Relaxed structures: P4/mbm Ta3B2(100) on P41212 SiO2(001)

5 cells of Ta3B2(100) on 4 of SiO2(001), with [01-1] along [110]; the film is strained by +1.6% and −4.5% in the plane and +0.8% along its normal. The learned potential PET-MAD placed the film on the substrate, for up to three pairs of terminations. DFT then relaxed up to 6 Å on each side of the interface, with the rest of the substrate held and the rest of the film rigid, and the same atoms of each slab alone.

The interface (40 B, 88 O, 44 Si and 60 Ta atoms), relaxed in r2SCAN+rVV10:
232
Lattice="4.9536 4.9536 0 -9.9073 9.9073 0 0 0 44.8" pbc="T T F"
O -1.911 6.255 6.995
O 3.043 6.255 6.995
O -6.864 11.208 6.995
O -1.911 11.208 6.995
Si -3.047 5.896 7.92
Si 1.907 5.896 7.92
Si -8.001 10.85 7.92
Si -3.047 10.85 7.92
O -3.693 4.457 8.22
O 1.261 4.457 8.22
O -8.646 9.41 8.22
O -3.693 9.41 8.22
O 1.221 1.936 8.992
O -3.732 6.889 8.992
O 1.221 6.889 8.992
O -3.732 11.843 8.992
Si -3.45 3.454 9.467
Si 1.504 3.454 9.467
Si -8.403 8.407 9.467
Si -3.45 8.407 9.467
O -1.915 3.633 9.939
O 3.039 3.633 9.939
O -6.868 8.587 9.939
O -1.915 8.587 9.939
O 0.56 3.786 10.728
O -4.394 8.74 10.728
O 0.56 8.74 10.728
O -4.393 13.693 10.728
Si -0.968 3.989 11.195
Si 3.986 3.989 11.195
Si -5.921 8.943 11.195
Si -0.968 8.943 11.195
O -1.185 5.525 11.638
O 3.769 5.525 11.638
O -6.139 10.479 11.638
O -1.185 10.479 11.638
O -1.302 3.046 12.459
O -6.256 7.999 12.459
O -1.302 7.999 12.459
O -6.256 12.953 12.459
Si -1.512 1.512 12.909
Si -6.466 6.466 12.909
Si -1.513 6.466 12.909
Si -6.466 11.42 12.909
O -3.046 6.256 13.359
O 1.908 6.256 13.359
O -7.999 11.21 13.359
O -3.046 11.21 13.359
O -0.569 1.174 14.173
O -5.523 6.128 14.173
O -0.569 6.128 14.173
O -5.523 11.082 14.173
Si 0.964 0.964 14.623
Si -3.989 5.918 14.623
Si 0.964 5.918 14.623
Si -3.989 10.872 14.623
O -3.779 4.385 15.073
O 1.174 4.385 15.073
O -8.733 9.338 15.073
O -3.779 9.338 15.073
O 1.302 1.908 15.887
O -3.651 6.862 15.887
O 1.302 6.862 15.887
O -3.651 11.815 15.887
Si -3.441 3.441 16.337
Si 1.513 3.441 16.337
Si -8.395 8.395 16.337
Si -3.441 8.395 16.337
O -1.908 3.651 16.787
O 3.046 3.651 16.787
O -6.862 8.605 16.787
O -1.908 8.605 16.787
O 0.569 3.779 17.601
O -4.385 8.733 17.601
O 0.569 8.733 17.601
O -4.385 13.687 17.601
Si -0.964 3.989 18.051
Si 3.989 3.989 18.051
Si -5.918 8.943 18.051
Si -0.964 8.943 18.051
O -1.174 5.523 18.501
O 3.779 5.523 18.501
O -6.128 10.476 18.501
O -1.174 10.476 18.501
O -1.302 3.046 19.315
O -6.256 7.999 19.315
O -1.302 7.999 19.315
O -6.256 12.953 19.315
Si -1.512 1.512 19.765
Si -6.466 6.466 19.765
Si -1.513 6.466 19.765
Si -6.466 11.42 19.765
O -3.078 6.367 20.119
O -3.057 11.119 20.113
O 1.917 6.19 20.23
O -7.952 11.072 20.347
O -0.556 1.261 21.043
O -5.501 6.019 20.996
O -0.58 6.071 21.021
O -5.513 11.31 21.046
Si -3.93 5.908 21.405
Si -4.022 10.84 21.367
Si 0.955 5.919 21.505
Si 0.929 0.97 21.596
O -4.231 9.277 21.71
O -3.303 4.454 21.785
O 1.22 4.441 22.104
O -9.057 9.348 22.168
O -3.432 11.732 22.576
O -3.702 6.883 22.667
O 1.253 6.971 22.681
O 1.306 1.946 22.846
Si -3.756 8.446 23.011
Si -3.501 3.551 23.117
Si -3.56 13.199 23.209
O -2.321 9.112 23.291
Si 1.52 3.482 23.366
O -7.116 8.824 23.748
O 0.174 9.196 23.797
O 3.058 3.695 23.896
O -2.329 3.522 24.241
O -4.652 8.668 24.334
Si -1.232 8.713 24.421
O -1.297 7.061 24.547
O 0.55 3.775 24.627
O -4.495 12.888 24.562
Si -6.107 8.637 25.054
Si -6.034 13.127 25.242
O -6.532 7.016 25.52
O -7.045 11.821 25.785
Si -2.467 3.329 25.872
O 0.883 7.633 26.019
Ta -0.023 4.086 26.46
Ta -1.249 7.02 26.481
Ta 0.864 1.116 26.568
Ta -2.145 10.037 26.577
Ta -3.304 12.887 26.578
B -1.221 2.115 26.978
B -2.189 4.976 27.017
B -5.329 13.999 26.955
B -3.138 8.039 27.142
B -4.162 10.951 27.128
Ta -6.557 10.176 27.321
Ta 2.386 3.252 27.509
Ta 1.406 6.252 27.517
Ta -5.567 7.195 27.499
Ta 0.408 9.202 27.477
B 0.061 2.505 28.249
B -0.934 5.425 28.285
B -1.896 8.452 28.341
B -8.842 9.43 28.254
B -2.92 11.401 28.359
Ta 3.789 5.395 28.705
Ta -3.159 6.362 28.694
Ta -4.16 9.326 28.705
Ta -5.138 12.322 28.723
Ta -2.138 3.402 28.783
Ta -8.067 11.323 29.541
Ta 0.838 4.401 29.59
Ta -0.15 7.358 29.563
Ta -7.087 8.361 29.556
Ta -1.144 10.332 29.575
B 3.008 3.474 30.014
B -3.929 4.461 30.002
B 2.026 6.431 30.017
B -4.917 7.429 30.015
B -5.906 10.404 30.022
Ta -0.586 2.264 30.707
Ta -1.585 5.244 30.713
Ta -2.575 8.202 30.713
Ta -3.576 11.177 30.717
Ta -4.562 14.159 30.693
B -7.195 9.975 31.346
B 1.719 3.03 31.35
B 0.733 6.006 31.363
B -6.21 7.005 31.357
B -0.259 8.979 31.358
Ta -3.015 3.106 31.809
Ta 2.929 5.087 31.809
Ta -4.006 6.078 31.809
Ta -4.996 9.05 31.809
Ta -5.987 12.023 31.809
Ta 0.949 1.124 32.708
Ta -0.042 4.096 32.708
Ta -1.032 7.069 32.708
Ta -7.967 8.059 32.708
Ta -2.023 10.041 32.708
B -1.247 2.044 33.141
B -2.238 5.016 33.141
B -3.229 7.988 33.141
B -4.219 10.96 33.141
B -5.21 13.932 33.141
Ta 2.38 3.253 33.797
Ta 1.39 6.225 33.797
Ta -5.546 7.216 33.797
Ta 0.399 9.197 33.797
Ta -6.536 10.188 33.797
B 0.037 2.473 34.486
B -0.953 5.445 34.486
B -1.944 8.417 34.486
B -8.879 9.408 34.486
B -2.935 11.389 34.486
Ta -2.137 3.397 34.924
Ta 3.808 5.379 34.924
Ta -3.127 6.37 34.924
Ta -4.118 9.342 34.924
Ta -5.109 12.314 34.924
Ta 0.807 4.379 35.766
Ta -0.184 7.351 35.766
Ta -7.119 8.342 35.766
Ta -1.174 10.323 35.766
Ta -8.11 11.314 35.766
B 3.085 3.487 36.17
B -3.85 4.478 36.17
B 2.095 6.459 36.17
B -4.84 7.45 36.17
B -5.831 10.422 36.17
Ta -0.592 2.261 37.06
Ta -1.582 5.233 37.06
Ta -2.573 8.206 37.06
Ta -3.564 11.178 37.06
Ta -4.555 14.15 37.06
B 1.807 3.062 37.362
B 0.816 6.034 37.362
B -6.119 7.025 37.362
B -0.175 9.006 37.362
B -7.11 9.997 37.362
Ta 2.762 5.031 37.859
Ta -4.173 6.021 37.859
Ta 1.771 8.003 37.859
Ta -5.164 8.994 37.859
Ta -6.155 11.966 37.859

The strained slab of P4/mbm Ta3B2(100) alone (40 B and 60 Ta atoms), relaxed in r2SCAN+rVV10:
100
Lattice="4.9536 4.9536 0 -9.9073 9.9073 0 0 0 25.6" pbc="T T F"
Ta -0.468 2.847 7.149
Ta -3.44 3.837 7.149
Ta -1.459 9.782 7.149
Ta -4.431 10.773 7.149
Ta -7.403 11.763 7.149
B 1.504 3.807 7.65
B -1.468 4.798 7.65
B -4.441 5.789 7.65
B -2.459 11.733 7.65
B -5.431 12.724 7.65
Ta 2.299 6.218 7.973
Ta -0.673 7.208 7.973
Ta -3.645 8.199 7.973
Ta -6.617 9.19 7.973
Ta -9.59 10.181 7.973
B 1.089 2.554 8.868
B -1.883 3.544 8.868
B 0.098 9.489 8.868
B -2.874 10.479 8.868
B -5.846 11.47 8.868
Ta 3.172 3.854 9.253
Ta 0.2 4.845 9.253
Ta -2.772 5.835 9.253
Ta -5.744 6.826 9.253
Ta -3.763 12.771 9.253
Ta -0.808 1.813 10.112
Ta 1.174 7.757 10.112
Ta -1.799 8.748 10.112
Ta -4.771 9.738 10.112
Ta -7.743 10.729 10.112
B 2.106 5.6 10.554
B -0.866 6.59 10.554
B -3.838 7.581 10.554
B -6.81 8.572 10.554
B -4.829 14.516 10.554
Ta 1.325 3.258 11.239
Ta -1.648 4.248 11.239
Ta -4.62 5.239 11.239
Ta -2.638 11.184 11.239
Ta -5.611 12.174 11.239
B 0.549 0.934 11.9
B 2.531 6.879 11.9
B -0.442 7.869 11.9
B -3.414 8.86 11.9
B -6.386 9.851 11.9
Ta 3.452 4.68 12.35
Ta 0.48 5.671 12.35
Ta -2.492 6.662 12.35
Ta -5.464 7.653 12.35
Ta -8.436 8.643 12.35
Ta -0.51 2.698 13.249
Ta -3.482 3.688 13.249
Ta -1.501 9.633 13.249
Ta -4.473 10.623 13.249
Ta -7.445 11.614 13.249
B 1.543 3.903 13.682
B -1.43 4.894 13.682
B -4.402 5.885 13.682
B -2.42 11.829 13.682
B -5.393 12.82 13.682
Ta 2.315 6.22 14.338
Ta -0.657 7.211 14.338
Ta -3.63 8.202 14.338
Ta -6.602 9.193 14.338
Ta -9.574 10.183 14.338
B 1.114 2.619 15.027
B -1.858 3.61 15.027
B 0.123 9.554 15.027
B -2.849 10.545 15.027
B -5.821 11.535 15.027
Ta 3.161 3.802 15.465
Ta 0.189 4.793 15.465
Ta -2.783 5.784 15.465
Ta -5.755 6.774 15.465
Ta -3.774 12.719 15.465
Ta -0.793 1.849 16.307
Ta 1.189 7.793 16.307
Ta -1.783 8.784 16.307
Ta -4.756 9.775 16.307
Ta -7.728 10.766 16.307
B 2.08 5.515 16.711
B -0.892 6.506 16.711
B -3.864 7.497 16.711
B -6.836 8.487 16.711
B -4.855 14.432 16.711
Ta 1.325 3.248 17.602
Ta -1.647 4.239 17.602
Ta -4.619 5.229 17.602
Ta -2.638 11.174 17.602
Ta -5.61 12.164 17.602
B 0.525 0.849 17.903
B 2.506 6.794 17.903
B -0.466 7.784 17.903
B -3.438 8.775 17.903
B -6.41 9.766 17.903
Ta 3.509 4.848 18.4
Ta 0.537 5.839 18.4
Ta -2.435 6.83 18.4
Ta -5.407 7.82 18.4
Ta -8.38 8.811 18.4

The interface (40 B, 88 O, 44 Si and 60 Ta atoms), relaxed in r2SCAN+rVV10:
232
Lattice="4.9536 4.9536 0 -9.9073 9.9073 0 0 0 44.8" pbc="T T F"
O -0.788 1.311 7.249
O -5.742 6.264 7.249
O -0.788 6.264 7.249
O -5.742 11.218 7.249
Si 0.475 0.944 7.994
Si -4.478 5.897 7.994
Si 0.475 5.897 7.994
Si -4.478 10.851 7.994
O -3.851 4.433 8.161
O 1.103 4.433 8.161
O -8.805 9.386 8.161
O -3.851 9.386 8.161
O 1.343 1.916 8.929
O -3.611 6.87 8.929
O 1.343 6.87 8.929
O -3.611 11.824 8.929
Si -3.424 3.457 9.379
Si 1.529 3.457 9.379
Si -8.378 8.41 9.379
Si -3.424 8.41 9.379
O -1.89 3.669 9.816
O 3.064 3.669 9.816
O -6.844 8.622 9.816
O -1.89 8.622 9.816
O 0.587 3.775 10.658
O -4.367 8.728 10.658
O 0.587 8.728 10.658
O -4.367 13.682 10.658
Si -0.953 3.99 11.092
Si -5.907 8.944 11.092
Si -0.953 8.944 11.092
Si -5.907 13.897 11.092
O -1.163 5.529 11.53
O 3.791 5.529 11.53
O -6.117 10.483 11.53
O -1.163 10.483 11.53
O -1.302 3.046 12.35
O -6.256 7.999 12.35
O -1.302 7.999 12.35
O -6.256 12.953 12.35
Si -1.512 1.512 12.8
Si -6.466 6.466 12.8
Si -1.513 6.466 12.8
Si -6.466 11.42 12.8
O -3.046 6.256 13.249
O 1.908 6.256 13.249
O -7.999 11.21 13.249
O -3.046 11.21 13.249
O -0.569 1.174 14.063
O -5.523 6.128 14.063
O -0.569 6.128 14.063
O -5.523 11.082 14.063
Si 0.964 0.964 14.513
Si -3.989 5.918 14.513
Si 0.964 5.918 14.513
Si -3.989 10.872 14.513
O -3.779 4.385 14.963
O 1.174 4.385 14.963
O -8.733 9.338 14.963
O -3.779 9.338 14.963
O 1.302 1.908 15.777
O -3.651 6.862 15.777
O 1.302 6.862 15.777
O -3.651 11.815 15.777
Si -3.441 3.441 16.227
Si 1.513 3.441 16.227
Si -8.395 8.395 16.227
Si -3.441 8.395 16.227
O -1.908 3.651 16.677
O 3.046 3.651 16.677
O -6.862 8.605 16.677
O -1.908 8.605 16.677
O 0.569 3.779 17.491
O -4.385 8.733 17.491
O 0.569 8.733 17.491
O -4.385 13.687 17.491
Si -0.964 3.989 17.941
Si 3.989 3.989 17.941
Si -5.918 8.943 17.941
Si -0.964 8.943 17.941
O -1.174 5.523 18.391
O 3.779 5.523 18.391
O -6.128 10.476 18.391
O -1.174 10.476 18.391
O -1.302 3.046 19.205
O -6.256 7.999 19.205
O -1.302 7.999 19.205
O -6.256 12.953 19.205
Si -1.512 1.512 19.655
Si -6.466 6.466 19.655
Si -1.513 6.466 19.655
Si -6.466 11.42 19.655
O 1.915 6.134 20.034
O -8.01 11.334 20.12
O -3.068 11.263 20.088
O -3.031 6.309 20.178
O -0.566 1.197 20.933
O -5.599 6.01 20.882
O -0.487 6.148 20.916
O -5.536 11 20.903
Si -4.081 5.899 21.339
Si 0.981 1.031 21.387
Si 1.06 5.966 21.389
Si -3.988 10.86 21.354
O -3.862 4.342 21.667
O -8.581 9.405 21.747
O -3.662 9.339 21.791
O 1.282 4.52 22.095
O 1.74 6.99 22.466
O -4.072 6.831 22.633
O -3.776 11.847 22.614
O 1.252 1.981 22.685
Si -3.277 3.576 22.938
Si -3.446 8.273 22.985
Si -8.41 8.423 23.026
O -1.9 7.846 23.174
Si 1.406 3.464 23.308
O -2.028 4.446 23.481
O -6.869 8.452 23.519
O -4.549 13.894 24.094
O 2.789 3.497 24.174
O 0.707 8.494 24.238
O -4.314 8.8 24.286
O 0.163 3.773 24.353
O -1.389 9.851 24.398
Si -0.967 8.171 24.486
O -0.583 6.423 24.74
Si -1.076 4.874 24.761
Si -5.918 8.729 24.823
O -6.21 10.412 25.145
Si -5.821 13.907 25.116
O 3.8 5.619 25.581
Ta -0.351 2.723 26.317
Ta -3.548 3.829 26.29
Ta -1.488 9.919 26.29
Ta -4.411 10.765 26.334
Ta -7.408 11.696 26.349
B -1.484 4.741 26.759
B -5.424 12.858 26.775
B 1.537 3.761 26.926
B -4.459 5.788 26.896
B -2.503 11.824 26.867
Ta 2.316 6.181 27.147
Ta -0.709 7.175 27.059
Ta -3.668 8.21 27.198
Ta -6.584 9.178 27.212
Ta -9.581 10.176 27.274
B -1.883 3.495 27.951
B -5.854 11.524 28.044
B 1.095 2.54 28.118
B 0.091 9.477 28.084
B -2.896 10.53 28.119
Ta 0.193 4.804 28.414
Ta -2.781 5.829 28.428
Ta 3.132 3.801 28.521
Ta -5.76 6.814 28.485
Ta -3.783 12.76 28.473
Ta -0.831 1.785 29.311
Ta 1.153 7.737 29.275
Ta -1.817 8.727 29.307
Ta -4.777 9.739 29.319
Ta -7.751 10.719 29.354
B 2.072 5.577 29.748
B -0.877 6.567 29.73
B -3.85 7.559 29.746
B -6.828 8.548 29.769
B -4.838 14.493 29.78
Ta -1.663 4.23 30.418
Ta -4.627 5.21 30.447
Ta 1.297 3.234 30.468
Ta -2.649 11.163 30.463
Ta -5.622 12.15 30.455
B 0.536 0.916 31.111
B 2.511 6.865 31.086
B -0.452 7.851 31.087
B -3.427 8.843 31.097
B -6.394 9.832 31.113
Ta 3.439 4.665 31.553
Ta 0.467 5.655 31.553
Ta -2.505 6.646 31.553
Ta -5.477 7.637 31.553
Ta -8.449 8.628 31.553
Ta -0.523 2.682 32.451
Ta -3.495 3.673 32.451
Ta -1.514 9.617 32.451
Ta -4.486 10.608 32.451
Ta -7.458 11.599 32.451
B 1.529 3.888 32.885
B -1.443 4.878 32.885
B -4.415 5.869 32.885
B -2.433 11.813 32.885
B -5.406 12.804 32.885
Ta 2.302 6.205 33.541
Ta -0.671 7.195 33.541
Ta -3.643 8.186 33.541
Ta -6.615 9.177 33.541
Ta -9.587 10.168 33.541
B 1.101 2.603 34.23
B -1.872 3.594 34.23
B 0.11 9.538 34.23
B -2.862 10.529 34.23
B -5.835 11.52 34.23
Ta 3.148 3.786 34.668
Ta 0.176 4.777 34.668
Ta -2.796 5.768 34.668
Ta -5.769 6.759 34.668
Ta -3.787 12.703 34.668
Ta -0.806 1.833 35.509
Ta 1.176 7.778 35.509
Ta -1.797 8.769 35.509
Ta -4.769 9.759 35.509
Ta -7.741 10.75 35.509
B 2.067 5.5 35.914
B -0.905 6.49 35.914
B -3.877 7.481 35.914
B -6.849 8.472 35.914
B -4.868 14.416 35.914
Ta 1.312 3.232 36.804
Ta -1.66 4.223 36.804
Ta -4.632 5.214 36.804
Ta -2.651 11.158 36.804
Ta -5.623 12.149 36.804
B 0.511 0.834 37.105
B 2.493 6.778 37.105
B -0.479 7.769 37.105
B -3.452 8.76 37.105
B -6.424 9.75 37.105
Ta 3.496 4.833 37.603
Ta 0.524 5.823 37.603
Ta -2.448 6.814 37.603
Ta -5.421 7.805 37.603
Ta -8.393 8.796 37.603

The interface (40 B, 88 O, 44 Si and 60 Ta atoms), relaxed in r2SCAN+rVV10:
232
Lattice="4.9536 4.9536 0 -9.9073 9.9073 0 0 0 44.8" pbc="T T F"
O -0.788 1.311 7.059
O -5.742 6.264 7.059
O -0.788 6.264 7.059
O -5.742 11.218 7.059
Si 0.475 0.944 7.803
Si -4.478 5.897 7.803
Si 0.475 5.897 7.803
Si -4.478 10.851 7.803
O -3.851 4.433 7.97
O 1.103 4.433 7.97
O -8.805 9.386 7.97
O -3.851 9.386 7.97
O 1.343 1.916 8.739
O -3.611 6.87 8.739
O 1.343 6.87 8.739
O -3.611 11.824 8.739
Si -3.424 3.457 9.189
Si 1.529 3.457 9.189
Si -8.378 8.41 9.189
Si -3.424 8.41 9.189
O -1.89 3.669 9.626
O 3.064 3.669 9.626
O -6.844 8.622 9.626
O -1.89 8.622 9.626
O 0.587 3.775 10.468
O -4.367 8.728 10.468
O 0.587 8.728 10.468
O -4.367 13.682 10.468
Si -0.953 3.99 10.901
Si -5.907 8.944 10.901
Si -0.953 8.944 10.901
Si -5.907 13.897 10.901
O -1.163 5.529 11.34
O 3.791 5.529 11.34
O -6.117 10.483 11.34
O -1.163 10.483 11.34
O -1.302 3.046 12.159
O -6.256 7.999 12.159
O -1.302 7.999 12.159
O -6.256 12.953 12.159
Si -1.512 1.512 12.609
Si -6.466 6.466 12.609
Si -1.513 6.466 12.609
Si -6.466 11.42 12.609
O -3.046 6.256 13.059
O 1.908 6.256 13.059
O -7.999 11.21 13.059
O -3.046 11.21 13.059
O -0.569 1.174 13.873
O -5.523 6.128 13.873
O -0.569 6.128 13.873
O -5.523 11.082 13.873
Si 0.964 0.964 14.323
Si -3.989 5.918 14.323
Si 0.964 5.918 14.323
Si -3.989 10.872 14.323
O -3.779 4.385 14.773
O 1.174 4.385 14.773
O -8.733 9.338 14.773
O -3.779 9.338 14.773
O 1.302 1.908 15.587
O -3.651 6.862 15.587
O 1.302 6.862 15.587
O -3.651 11.815 15.587
Si -3.441 3.441 16.037
Si 1.513 3.441 16.037
Si -8.395 8.395 16.037
Si -3.441 8.395 16.037
O -1.908 3.651 16.487
O 3.046 3.651 16.487
O -6.862 8.605 16.487
O -1.908 8.605 16.487
O 0.569 3.779 17.301
O -4.385 8.733 17.301
O 0.569 8.733 17.301
O -4.385 13.687 17.301
Si -0.964 3.989 17.751
Si 3.989 3.989 17.751
Si -5.918 8.943 17.751
Si -0.964 8.943 17.751
O -1.174 5.523 18.201
O 3.779 5.523 18.201
O -6.128 10.476 18.201
O -1.174 10.476 18.201
O -1.302 3.046 19.014
O -6.256 7.999 19.014
O -1.302 7.999 19.014
O -6.256 12.953 19.014
Si -1.512 1.512 19.464
Si -6.466 6.466 19.464
Si -1.513 6.466 19.464
Si -6.466 11.42 19.464
O -3.049 6.119 19.831
O 1.865 6.311 19.759
O -8.002 11.203 19.913
O -3.002 11.132 20.037
O -0.59 1.183 20.745
O -0.608 6.144 20.735
O -5.48 6.282 20.738
O -5.493 11.037 20.727
Si 0.947 5.859 20.993
Si -3.969 5.893 21.138
Si 0.957 1.019 21.189
O 1.155 4.275 21.209
Si -3.983 10.895 21.313
O -4.094 4.348 21.619
O -8.739 9.426 21.722
O -3.695 9.426 21.977
O 1.329 6.697 22.3
O -3.309 6.854 22.273
O 1.351 1.99 22.419
O -3.707 11.955 22.502
Si 1.451 3.577 22.634
Si 1.381 8.247 22.736
O -1.998 3.622 22.857
Si -8.489 8.512 23.017
O 2.926 4.025 23.101
Si -3.418 8.256 23.05
O 0.433 4.131 23.742
O -7.048 8.723 23.677
Si -1.134 4.122 24.13
O 0.462 8.32 24.07
O -4.567 7.981 24.187
O -2.197 8.572 24.15
O -4.663 13.877 24.181
O -1.067 1.371 24.25
Si 3.638 4.729 24.363
O -5.134 10.423 24.425
O -1.728 5.621 24.51
Si -5.86 8.931 24.79
Si -0.734 8.912 25.019
O -5.411 5.533 25.211
Ta -1.242 2.133 26.084
Ta -3.303 7.925 26.107
Ta -4.482 10.848 26.178
Ta -2.221 4.894 26.252
Ta -4.983 13.649 26.28
B -1.168 8.377 26.931
B 0.848 2.643 27.167
Ta -4.829 5.722 27.177
B -0.105 5.653 27.211
B -2.261 11.586 27.16
Ta 2.173 4.706 27.301
B -8.065 9.594 27.264
Ta 1.185 7.663 27.379
Ta -5.841 8.697 27.397
Ta -6.829 11.678 27.44
Ta 0.105 0.742 28.335
Ta -1.903 6.668 28.346
Ta -2.89 9.651 28.273
Ta -0.861 3.733 28.376
Ta -3.867 12.62 28.441
B -4.088 7.591 28.615
B -3.094 4.639 28.672
B 2.884 6.609 28.668
B -5.069 10.578 28.707
B -6.041 13.55 28.68
Ta -0.413 8.821 29.328
Ta 1.595 2.895 29.422
Ta 0.616 5.859 29.414
Ta -6.344 6.822 29.379
Ta -7.342 9.832 29.463
B -0.752 2.108 30.113
B -1.736 5.082 30.125
B -2.731 8.043 30.09
B -3.726 10.993 30.131
B -4.715 14.007 30.142
Ta -2.958 3.031 30.505
Ta 3.003 5.01 30.513
Ta -3.952 5.985 30.485
Ta -4.931 8.95 30.501
Ta -5.925 11.94 30.542
Ta 1.013 1.05 31.436
Ta 0.026 4.022 31.433
Ta -0.968 6.993 31.417
Ta -7.904 7.97 31.432
Ta -1.949 9.951 31.411
B 2.213 3.093 31.86
B 1.223 6.065 31.86
B -5.712 7.056 31.86
B 0.232 9.037 31.86
B -6.703 10.028 31.86
Ta -1.402 1.887 32.537
Ta -2.393 4.859 32.537
Ta -3.384 7.831 32.537
Ta -4.374 10.803 32.537
Ta -5.365 13.775 32.537
B 0.924 2.661 33.199
B -0.067 5.633 33.199
B -1.057 8.605 33.199
B -7.992 9.596 33.199
B -2.048 11.578 33.199
Ta 2.143 4.72 33.645
Ta -4.792 5.711 33.645
Ta 1.152 7.692 33.645
Ta -5.783 8.683 33.645
Ta -6.773 11.655 33.645
Ta 0.14 0.75 34.522
Ta -0.851 3.722 34.522
Ta -1.842 6.694 34.522
Ta -2.832 9.667 34.522
Ta -3.823 12.639 34.522
B -3.038 4.644 35.014
B 2.906 6.626 35.014
B -4.029 7.617 35.014
B -5.019 10.589 35.014
B -6.01 13.561 35.014
Ta 1.567 2.877 35.601
Ta 0.576 5.849 35.601
Ta -6.359 6.84 35.601
Ta -0.414 8.822 35.601
Ta -7.349 9.812 35.601
B -0.716 2.117 36.295
B -1.707 5.089 36.295
B -2.698 8.061 36.295
B -3.689 11.034 36.295
B -4.679 14.006 36.295
Ta -2.92 3.03 36.828
Ta 3.025 5.012 36.828
Ta -3.911 6.002 36.828
Ta -4.901 8.975 36.828
Ta -5.892 11.947 36.828
Ta 0.074 4.03 37.591
Ta -0.916 7.002 37.591
Ta -7.852 7.992 37.591
Ta -1.907 9.974 37.591
Ta -8.842 10.965 37.591
B 2.151 3.07 37.797
B 1.16 6.042 37.797
B -5.775 7.033 37.797
B 0.17 9.015 37.797
B -6.766 10.005 37.797

The strained slab of P4/mbm Ta3B2(100) alone (40 B and 60 Ta atoms), relaxed in r2SCAN+rVV10:
100
Lattice="4.9536 4.9536 0 -9.9073 9.9073 0 0 0 25.6" pbc="T T F"
Ta -1.269 1.93 7.036
Ta -2.253 4.894 7.035
Ta -3.256 7.866 7.038
Ta -4.233 10.848 7.034
Ta -5.233 13.806 7.037
B 0.815 2.618 7.872
B -0.176 5.591 7.872
B -1.169 8.562 7.871
B -8.104 9.554 7.871
B -2.156 11.535 7.873
Ta 2.087 4.679 8.084
Ta -4.848 5.669 8.084
Ta 1.094 7.651 8.084
Ta -5.84 8.643 8.084
Ta -6.831 11.613 8.084
Ta 0.08 0.722 9.077
Ta -0.91 3.694 9.079
Ta -1.901 6.666 9.077
Ta -2.892 9.638 9.078
Ta -3.882 12.611 9.079
B -3.102 4.607 9.38
B 2.842 6.589 9.379
B -4.093 7.579 9.379
B -5.083 10.552 9.379
B -6.075 13.523 9.379
Ta 1.57 2.861 10.138
Ta 0.58 5.833 10.138
Ta -6.355 6.823 10.138
Ta -0.411 8.805 10.138
Ta -7.346 9.796 10.138
B -0.768 2.084 10.856
B -1.759 5.057 10.856
B -2.75 8.029 10.855
B -3.74 11.001 10.856
B -4.731 13.973 10.856
Ta -2.966 3 11.236
Ta 2.978 4.981 11.236
Ta -3.957 5.972 11.236
Ta -4.948 8.944 11.236
Ta -5.939 11.916 11.236
Ta 0.997 1.023 12.153
Ta 0.006 3.995 12.154
Ta -0.984 6.967 12.153
Ta -7.919 7.958 12.154
Ta -1.975 9.939 12.153
B 2.195 3.073 12.588
B 1.204 6.045 12.588
B -5.731 7.036 12.588
B 0.213 9.018 12.588
B -6.722 10.008 12.588
Ta -1.421 1.867 13.265
Ta -2.412 4.839 13.265
Ta -3.403 7.811 13.265
Ta -4.393 10.784 13.265
Ta -5.384 13.756 13.265
B 0.905 2.642 13.928
B -0.085 5.614 13.928
B -1.076 8.586 13.928
B -8.011 9.577 13.928
B -2.067 11.558 13.928
Ta 2.124 4.701 14.373
Ta -4.811 5.691 14.373
Ta 1.133 7.673 14.373
Ta -5.802 8.663 14.373
Ta -6.792 11.636 14.373
Ta 0.121 0.731 15.25
Ta -0.87 3.703 15.25
Ta -1.86 6.675 15.25
Ta -2.851 9.647 15.25
Ta -3.842 12.619 15.25
B -3.057 4.625 15.742
B 2.887 6.606 15.742
B -4.048 7.597 15.742
B -5.038 10.569 15.742
B -6.029 13.541 15.742
Ta 1.548 2.858 16.329
Ta 0.558 5.83 16.329
Ta -6.378 6.821 16.329
Ta -0.433 8.802 16.329
Ta -7.368 9.793 16.329
B -0.735 2.098 17.023
B -1.726 5.07 17.023
B -2.717 8.042 17.023
B -3.708 11.014 17.023
B -4.698 13.986 17.023
Ta -2.939 3.011 17.556
Ta 3.006 4.992 17.556
Ta -3.929 5.983 17.556
Ta -4.92 8.955 17.556
Ta -5.911 11.927 17.556
Ta 0.055 4.01 18.319
Ta -0.935 6.982 18.319
Ta -7.87 7.973 18.319
Ta -1.926 9.954 18.319
Ta -8.861 10.945 18.319
B 2.132 3.051 18.525
B 1.141 6.023 18.525
B -5.794 7.014 18.525
B 0.151 8.995 18.525
B -6.784 9.986 18.525
